Relaxed structures: Al0.625Ga0.375N/AlN on In0.0625Al0.9375N(10−10)

Each layer is strained to the substrate's lattice, and an alloy is one quasirandom cell.

Bulk Al0.625Ga0.375N, strained in its (10-10) plane (10 Al, 6 Ga and 16 N atoms), relaxed in r2SCAN+rVV10:
32
Lattice="10.034 0 0 0 6.258 0 0 -3.129 5.4336" pbc="T T T"
N 0.691 1.564 0.91
Al 3.734 1.564 0.908
N 5.635 1.565 0.94
Ga 8.781 1.564 0.915
N 0.691 4.693 0.91
Al 3.734 4.693 0.908
N 5.635 4.694 0.94
Ga 8.781 4.693 0.915
Al 1.251 0 1.812
N 3.135 0 1.772
Al 6.242 0 1.805
Al 1.251 3.129 1.812
N 3.135 3.129 1.772
Al 6.242 3.129 1.805
N 8.13 0 1.851
N 8.13 3.129 1.851
N 0.648 0 3.612
Ga 3.73 -0.001 3.623
N 5.666 0.001 3.585
Al 8.786 0 3.614
N 0.648 3.129 3.612
Ga 3.73 3.128 3.623
N 5.666 3.13 3.585
Al 8.786 3.129 3.614
Al 1.223 -1.565 4.525
Ga 6.272 -1.563 4.533
N 8.222 -1.564 4.492
Al 1.223 1.564 4.525
Ga 6.272 1.566 4.533
N 8.222 1.565 4.492
N 3.107 -1.565 4.57
N 3.107 1.564 4.57

A superlattice of the two layers (52 Al, 12 Ga and 64 N atoms), relaxed in r2SCAN:
128
Lattice="10.034 0 0 0 6.258 0 0 0 21.5554" pbc="T T T"
N 0.694 1.565 0.92
Al 3.75 1.564 0.896
N 5.653 1.565 0.905
Ga 8.773 1.564 0.91
N 0.694 4.694 0.92
Al 3.75 4.694 0.896
N 5.653 4.694 0.905
Ga 8.773 4.694 0.91
Al 1.255 0 1.817
N 3.144 0 1.761
Al 6.248 0 1.792
Al 1.255 3.129 1.817
N 3.144 3.129 1.761
Al 6.248 3.129 1.792
N 8.137 0 1.855
N 8.137 3.129 1.855
N 0.657 0 3.615
Ga 3.738 0 3.616
N 5.674 0 3.575
Al 8.795 0 3.615
N 0.657 3.129 3.615
Ga 3.738 3.129 3.616
N 5.674 3.129 3.575
Al 8.795 3.129 3.615
Al 1.232 1.565 4.526
Ga 6.281 1.565 4.525
N 8.232 1.564 4.495
Al 1.232 4.694 4.526
Ga 6.281 4.694 4.525
N 8.232 4.693 4.494
N 3.116 1.565 4.565
N 3.116 4.694 4.565
N 0.7 1.565 6.341
Al 3.743 1.565 6.337
N 0.7 4.694 6.341
Al 3.743 4.694 6.337
N 5.643 1.565 6.368
Ga 8.789 1.564 6.353
N 5.643 4.694 6.368
Ga 8.789 4.693 6.353
Al 1.258 0 7.241
N 3.144 0 7.203
Al 6.249 0 7.235
Al 1.258 3.129 7.241
N 3.144 3.129 7.203
Al 6.249 3.129 7.235
N 8.136 0 7.291
N 8.136 3.129 7.291
N 0.651 0 9.036
N 5.674 0 9.017
N 0.651 3.129 9.036
N 5.674 3.129 9.017
Ga 3.733 0 9.056
Al 8.79 0 9.056
Ga 3.733 3.129 9.056
Al 8.79 3.129 9.056
Al 1.215 1.565 9.95
N 3.103 1.564 10.004
Ga 6.287 1.565 9.964
N 8.244 1.564 9.957
Al 1.215 4.694 9.95
N 3.103 4.693 10.004
Ga 6.287 4.693 9.964
N 8.244 4.693 9.957
N 0.638 1.565 11.757
Al 3.733 1.564 11.772
N 5.638 1.564 11.8
Al 8.774 1.564 11.762
N 0.638 4.694 11.757
Al 3.733 4.693 11.772
N 5.638 4.693 11.8
Al 8.774 4.693 11.762
Al 1.237 0 12.642
N 8.159 0 12.636
Al 1.237 3.129 12.642
N 8.159 3.129 12.636
N 3.139 0 12.653
Al 6.252 0 12.659
N 3.139 3.129 12.653
Al 6.252 3.129 12.659
N 0.632 0 14.435
Al 3.741 0 14.439
N 5.65 0 14.447
Al 8.76 0 14.43
N 0.632 3.129 14.435
Al 3.741 3.129 14.439
N 5.65 3.129 14.447
Al 8.76 3.129 14.43
Al 1.234 1.565 15.32
N 3.141 1.564 15.32
Al 6.251 1.565 15.325
N 8.159 1.564 15.31
Al 1.234 4.694 15.32
N 3.141 4.693 15.32
Al 6.251 4.694 15.325
N 8.159 4.693 15.31
N 0.633 1.565 17.113
Al 3.742 1.564 17.109
N 5.65 1.565 17.115
Al 8.761 1.564 17.1
N 0.633 4.694 17.113
Al 3.742 4.693 17.109
N 5.65 4.694 17.115
Al 8.761 4.693 17.1
Al 1.234 0 17.996
N 3.14 0 17.989
Al 6.252 0 17.994
N 8.16 0 17.979
Al 1.234 3.129 17.996
N 3.14 3.129 17.989
Al 6.252 3.129 17.994
N 8.16 3.129 17.979
N 0.635 0 19.792
Al 3.744 0 19.777
N 5.648 0 19.783
Al 8.763 0 19.766
N 0.635 3.129 19.792
Al 3.744 3.129 19.777
N 5.648 3.129 19.783
Al 8.763 3.129 19.766
N 8.145 1.564 20.623
N 8.145 4.693 20.623
Al 1.247 1.565 20.672
N 3.15 1.564 20.658
Al 6.243 1.565 20.665
Al 1.247 4.694 20.672
N 3.15 4.693 20.658
Al 6.243 4.694 20.665
